Relaxed surfaces of Fe3AlSi5 (Cmm2)

Miller indices refer to the conventional cell with roughly a = 3.8 Å, b = 11.5 Å, c = 5.2 Å. A slab's termination, or an adsorbate's site, needn't be the most stable one. Unless it was free, the lattice is the bulk crystal's, which may come from another functional.

A (131) slab (5 Al, 15 Fe and 25 Si atoms), relaxed in r2SCAN with the first 15 atoms held:
45
Lattice="6.4421 0 0 -3.0581 7.3482 0 0 0 24.8653" pbc="T T F"
Si 4.188 1.031 10.601
Si -1.126 3.499 10.616
Al -0.072 5.973 10.565
Si 6.439 -0.001 11.891
Si 1.125 2.457 11.898
Si 2.186 4.933 11.856
Fe 5.313 1.981 12.426
Fe 0.017 4.449 12.458
Fe 1.127 6.933 12.469
Si 3.06 1.571 13.009
Al 4.114 4.045 12.959
Si -1.126 6.451 12.994
Si -0.07 3.006 14.25
Si 5.311 0.529 14.291
Si 1.125 5.42 14.285
Si 3.338 1.474 7.057
Si 4.505 3.823 7.275
Si -0.808 6.315 7.361
Fe 1.303 0.947 7.754
Fe 2.368 3.361 7.784
Fe 3.516 5.747 7.759
Al 5.389 0.492 7.985
Si 0.124 2.911 8.105
Si 1.253 5.359 8.134
Si -2.026 6.884 9.517
Si 2.248 1.926 9.564
Si 3.365 4.392 9.586
Fe 1.109 3.912 10.042
Fe -0.031 1.525 10.068
Fe 2.251 6.395 10.063
Fe 3.089 0.04 14.834
Fe 4.228 2.503 14.869
Fe -1.109 4.996 14.859
Al 1.873 2.1 15.282
Si 3.064 4.524 15.334
Si -2.245 6.992 15.379
Si 3.972 1.16 16.791
Si -1.286 3.559 16.791
Si -0.159 6.008 16.793
Fe 2.893 3.158 17.145
Fe 4.037 5.532 17.119
Fe 1.797 0.661 17.163
Si 0.772 2.609 17.608
Si 1.9 5.091 17.666
Al 6.013 0.186 17.757

A (010) slab (3 Al, 9 Fe and 15 Si atoms), relaxed in r2SCAN with the first 9 atoms held:
27
Lattice="3.8123 0 0 0 5.193 0 0 0 29.4122" pbc="T T F"
Si 1.906 1.395 12.799
Si 1.906 3.797 12.793
Fe 0 5.191 12.839
Si 0 1.395 14.718
Si 0 3.797 14.724
Fe 1.906 5.191 14.678
Fe 0 0.021 16.62
Si 1.906 1.312 16.62
Al 1.906 3.704 16.62
Si 0 1.3 6.996
Si 0 3.878 6.976
Fe 1.906 5.178 7.156
Si 1.906 1.393 8.937
Fe 0 0.006 8.995
Si 1.906 3.801 8.951
Fe 1.906 0.022 10.903
Si 0 1.309 10.894
Al 0 3.704 10.89
Si 0 1.395 18.532
Si 0 3.806 18.526
Fe 1.906 0.002 18.552
Fe 0 0 20.371
Si 1.906 1.397 20.458
Si 1.906 3.808 20.511
Fe 1.906 0.046 22.259
Al 0 3.745 22.482
Si 0 1.159 22.558

A (001) slab (3 Al, 9 Fe and 15 Si atoms), relaxed in r2SCAN with the first 9 atoms held:
27
Lattice="3.8123 0 0 -1.9061 5.7226 0 0 0 27.4105" pbc="T T F"
Al 0 0 12.263
Si 1.906 1.895 12.356
Si 0 3.827 12.356
Fe 1.906 0 13.773
Fe 0 1.942 13.75
Fe 1.906 3.781 13.75
Si 0 0 15.064
Si 1.906 1.902 15.147
Si 0 3.82 15.147
Al 0 0 7.017
Si 1.906 1.881 7.08
Si 0 3.842 7.08
Fe 1.906 0 8.621
Fe 0 1.937 8.568
Fe 1.906 3.785 8.568
Si 0 0 9.866
Si 1.906 1.911 9.942
Si 0 3.812 9.942
Al 0 0 17.467
Si 1.906 1.877 17.559
Si 0 3.846 17.559
Fe 0 1.939 18.867
Fe 1.906 3.784 18.867
Fe 1.906 0 19.036
Si 0 0 20.269
Si 1.906 2.006 20.446
Si 0 3.717 20.446

A (132) slab (6 Al, 18 Fe and 30 Si atoms), relaxed in r2SCAN with the first 18 atoms held:
54
Lattice="7.9592 0 0 -2.745 7.61 0 0 0 23.7021" pbc="T T F"
Al 2.417 0.872 10.811
Fe 4.783 0.265 10.93
Si 1.571 3.424 10.872
Si 0.638 5.973 10.883
Si 6.123 2.21 11.021
Fe 3.859 2.824 10.964
Si 5.157 4.725 10.958
Fe 2.904 5.372 10.964
Si 4.301 7.279 11.016
Si 0.658 0.23 12.742
Al -1.241 5.288 12.681
Si 4.244 1.531 12.829
Fe 1.991 2.178 12.834
Si -0.275 2.779 12.754
Fe 1.125 4.681 12.801
Fe 0.201 7.24 12.834
Si 3.388 4.085 12.886
Si 2.465 6.627 12.891
Al 4.316 7.282 7.082
Si 6.273 2.257 7.179
Si 1.739 3.481 7.172
Si 5.37 4.81 7.193
Fe 0.492 1.635 7.267
Fe -0.396 4.161 7.324
Si 0.86 6.049 7.344
Fe -1.294 6.674 7.294
Si 2.656 0.968 7.357
Al 3.361 4.076 8.861
Si 4.322 1.566 8.978
Si 2.499 6.628 8.974
Si 0.844 0.316 9.096
Fe 6.57 0.952 9.129
Fe 5.699 3.46 9.087
Fe 4.767 6.028 9.122
Si 0 2.855 9.159
Si -0.936 5.402 9.183
Al 5.81 2.087 14.526
Fe 0.202 1.487 14.626
Si 4.961 4.649 14.595
Si 4.01 7.196 14.64
Fe -0.709 4.041 14.678
Fe -1.683 6.592 14.651
Si 2.444 0.879 14.807
Si 1.53 3.416 14.791
Si 0.559 5.948 14.768
Si 4.095 1.465 16.444
Si 3.161 4.012 16.418
Fe 4.436 5.87 16.444
Fe 6.28 0.842 16.504
Si -0.455 2.714 16.514
Fe 5.317 3.372 16.463
Al 2.142 6.516 16.533
Si 0.501 0.173 16.564
Si -1.325 5.265 16.596
